Relaxed crystal structures

BaCu2SiSe4 (I222), relaxed in r2SCAN+rVV10:
{"group": "I222", "cell": {"a": 6.44, "b": 7.486, "c": 8.228}, "sites": [["Ba", "2a", 0, 0, 0], ["Cu", "4j", 0, 0.5, 0.1576], ["Si", "2c", 0, 0, 0.5], ["Se", "8k", 0.2053, 0.1763, 0.6606]]}

BaCu2SiS4 (I222), relaxed in r2SCAN+rVV10:
{"group": "I222", "cell": {"a": 6.101, "b": 7.161, "c": 7.961}, "sites": [["Ba", "2a", 0, 0, 0], ["Cu", "4j", 0, 0.5, 0.1663], ["Si", "2c", 0, 0, 0.5], ["S", "8k", 0.2025, 0.1711, 0.6564]]}

BaAu2SiS4 (I222), relaxed in r2SCAN+rVV10:
{"group": "I222", "cell": {"a": 6.272, "b": 7.646, "c": 8}, "sites": [["Ba", "2a", 0, 0, 0], ["Au", "4j", 0, 0.5, 0.1808], ["Si", "2c", 0, 0, 0.5], ["S", "8k", 0.1893, 0.1669, 0.6565]]}

RaAg2SiSe4 (I222), relaxed in r2SCAN+rVV10:
{"group": "I222", "cell": {"a": 6.961, "b": 7.33, "c": 8.373}, "sites": [["Ra", "2a", 0, 0, 0], ["Ag", "4j", 0, 0.5, 0.1849], ["Si", "2c", 0, 0, 0.5], ["Se", "8k", 0.1869, 0.1854, 0.654]]}

BaCu2SnS4 (Ama2), relaxed in r2SCAN+rVV10:
{"group": "Ama2", "cell": {"a": 10.529, "b": 10.885, "c": 6.427}, "sites": [["Ba", "4a", 0, 0, 0], ["Cu", "8c", 0.1242, 0.2877, 0.9201], ["Sn", "4b", 0.25, 0.1472, 0.4201], ["S", "4b", 0.25, 0.9398, 0.2765], ["S", "4b", 0.25, 0.1204, 0.7903], ["S", "8c", 0.0708, 0.2501, 0.2611]]}

BaCu2GeS4 (I222), relaxed in r2SCAN+rVV10:
{"group": "I222", "cell": {"a": 6.188, "b": 7.233, "c": 7.999}, "sites": [["Ba", "2a", 0, 0, 0], ["Cu", "4j", 0, 0.5, 0.1664], ["Ge", "2c", 0, 0, 0.5], ["S", "8k", 0.2114, 0.1735, 0.6628]]}
